Relaxed crystal structures

CdInAlO4 (P4122), relaxed in r2SCAN:
{"group": "P4_122", "cell": {"a": 6.235, "c": 8.661}, "sites": [["Cd", "4c", 0.2546, 0.2546, 0.375], ["Al", "4a", 0, 0.2273, 0], ["In", "4b", 0.5, 0.2268, 0], ["O", "8d", 0.9822, 0.2242, 0.2221], ["O", "8d", 0.5554, 0.2258, 0.249]]}

BaInAlO4 (P63), relaxed in r2SCAN:
{"group": "P6_3", "cell": {"a": 9.526, "c": 8.889}, "sites": [["Ba", "2a", 0, 0, 0.25], ["Ba", "2b", "1/3", "2/3", 0.2517], ["Ba", "2b", "1/3", "2/3", 0.7194], ["In", "6c", 0.6876, 0.6692, 0.5288], ["Al", "6c", 0.6588, 0.9816, 0.4267], ["O", "6c", 0.7752, 0.9144, 0.5248], ["O", "6c", 0.4583, 0.8997, 0.4939], ["O", "6c", 0.7662, 0.1941, 0.417], ["O", "6c", 0.7418, 0.6401, 0.7459]]}

TlBeAlO4 (Pnma), relaxed in r2SCAN:
{"group": "Pnma", "cell": {"a": 10.704, "b": 5.872, "c": 4.618}, "sites": [["Al", "4a", 0, 0, 0], ["Tl", "4c", 0.2752, 0.25, 0.9839], ["Be", "4c", 0.0753, 0.25, 0.422], ["O", "4c", 0.0698, 0.25, 0.7629], ["O", "4c", 0.4421, 0.25, 0.2766], ["O", "8d", 0.1409, 0.0312, 0.2485]]}
